Relaxed structures from a DFT study of these cases:
- an inhibitor layer of 1,2-ethanedithiol (bound by ethanedithiol → C2H5S2* + H*, opening a bond of the surface) on amorphous SiO2 with 4.1 OH per nm²
- a full inhibitor layer of 1,2-ethanedithiol (bound by ethanedithiol → C2H5S2* + H*, opening a bond of the surface) on amorphous SiO2 with 4.1 OH per nm²

They can include metastable forms and reference structures, such as a clean host or a free molecule. Learned potentials proposed many of the starting structures, and made any amorphous part.

A slab (C8H36O60S8Si29), relaxed in r2SCAN+rVV10 with the first 34 atoms held:
141
Lattice="12.0481 0 0 -0.1842 12.0409 0 0 0 30" pbc="T T F"
H 6.495 8.504 6
H 1.397 2.37 6.221
H 5.891 4.253 6.189
H 11.44 11.547 6.235
O 0.269 11.591 6.618
O 0.771 2.226 6.933
O 8.161 3.645 7.092
H 10.633 4.226 7.212
Si 6.606 3.958 7.436
Si 6.571 8.685 7.449
Si 0.771 0.764 7.654
O 7.192 10.182 7.744
H 2.94 4.14 7.884
Si 9.444 3.98 8.027
O 5.941 2.668 8.148
O 7.549 7.546 8.092
O 5.076 8.57 8.086
O 2.237 0.405 8.21
O 6.488 5.182 8.481
O 9.145 0.083 8.704
O 11.695 0.874 8.784
O 9.067 5.368 8.81
O 3.884 10.753 8.875
O 9.703 2.679 8.951
Si 7.654 6.183 8.968
Si 7.948 10.878 9.001
Si 3.326 0.06 9.346
Si 10.2 1.178 9.301
Si 4.285 9.267 9.312
O 8.806 9.659 9.647
O 2.968 8.441 9.835
O 6.863 11.426 10.101
O 5.329 9.28 10.562
O 2.308 11.819 10.685
Si 2.878 4.253 9.372
Si 5.307 2.543 9.623
O 4.449 1.177 9.655
O 2.667 5.809 9.723
O 4.303 3.758 9.98
O 1.711 3.369 10.102
O 7.342 6.463 10.526
O 6.577 2.64 10.599
Si 2.773 7.08 10.69
O 10.252 1.051 10.908
Si 9.235 9.53 11.215
O 4.189 7.011 11.535
O 10.785 9.853 11.499
O 1.45 7.117 11.594
Si 1.272 3.124 11.654
O 11.703 3.111 11.725
Si 7.134 11.593 11.713
O 9.018 3.189 11.808
O 8.964 8.057 11.793
Si 7.496 2.622 11.925
Si 5.023 8.384 11.903
Si 10.352 2.26 11.997
Si 7.703 7.071 11.977
O 8.374 10.616 12.047
H 1.159 7.878 12.106
Si 2.044 0.161 12.171
O 7.681 1.043 12.21
O 1.923 1.763 12.248
O 0.402 11.598 12.419
O 6.424 7.918 12.533
O 1.897 4.298 12.572
Si 11.476 10.409 12.846
O 5.965 11.177 12.759
O 4.033 9.181 12.883
O 6.793 3.563 13.04
O 8.16 5.99 13.081
H 3.888 6.179 13.086
H 7.677 5.148 13.191
O 2.864 11.551 13.249
H 5.875 3.382 13.333
O 10.396 1.611 13.457
O 0.217 9.153 13.52
O 3.555 5.876 13.947
O 10.462 11.034 13.934
Si 2.658 4.533 13.986
Si 3.49 10.241 13.969
S 3.907 2.857 14.417
H 9.19 6.879 14.396
Si 6.132 11.164 14.402
Si 10.536 0.486 14.597
H 8.126 10.189 14.771
O 2.411 9.486 14.891
O 7.184 10.049 14.913
O 4.671 10.743 14.945
O 6.662 0.597 14.972
Si 0.931 8.858 14.955
O 9.563 7.375 15.147
O 1.594 4.718 15.195
O 0.968 7.275 15.175
O 8.172 2.731 15.394
H 6.194 5.954 15.42
O 9.206 0.357 15.506
O 11.822 0.923 15.471
H 7.071 7.485 15.489
Si 7.875 1.226 15.858
H 8.124 3.535 15.945
H 5.639 3.284 16.023
C 4.577 3.536 16.002
H 4.487 4.623 15.988
O 11.258 5.5 16.049
Si 0.791 5.871 15.98
C 6.427 6.813 16.052
S 4.827 7.632 16.342
H 11.857 0.553 16.366
Si 10.005 6.478 16.426
H 2.347 11.574 16.507
S -0.023 9.879 16.563
H 2.781 3.101 17.123
H 5.33 8.648 17.066
C 3.858 2.95 17.198
S 8.471 5.218 17.179
H 4.056 1.88 17.29
H 10.036 2.298 17.395
C 7.055 6.379 17.362
H 10.824 8.313 17.391
O 1.419 5.973 17.476
H 2.133 9.163 17.462
H 4.455 10.857 17.533
C 2.135 11.331 17.548
O 10.411 7.464 17.649
C 1.45 9.983 17.684
H 1.683 0.081 17.949
S 7.294 0.931 17.872
H 7.397 7.236 17.944
H 6.341 5.814 17.963
H 9.638 11.685 17.965
H 0.829 6.308 18.156
C 9.899 1.967 18.427
S 3.687 11.393 18.497
H 3.864 4.878 18.575
S 10.72 0.361 18.666
H 1.068 9.839 18.695
C 8.439 1.995 18.836
H 8.066 3.018 18.776
S 4.462 3.684 18.75
H 10.453 2.663 19.061
H 8.321 1.646 19.862
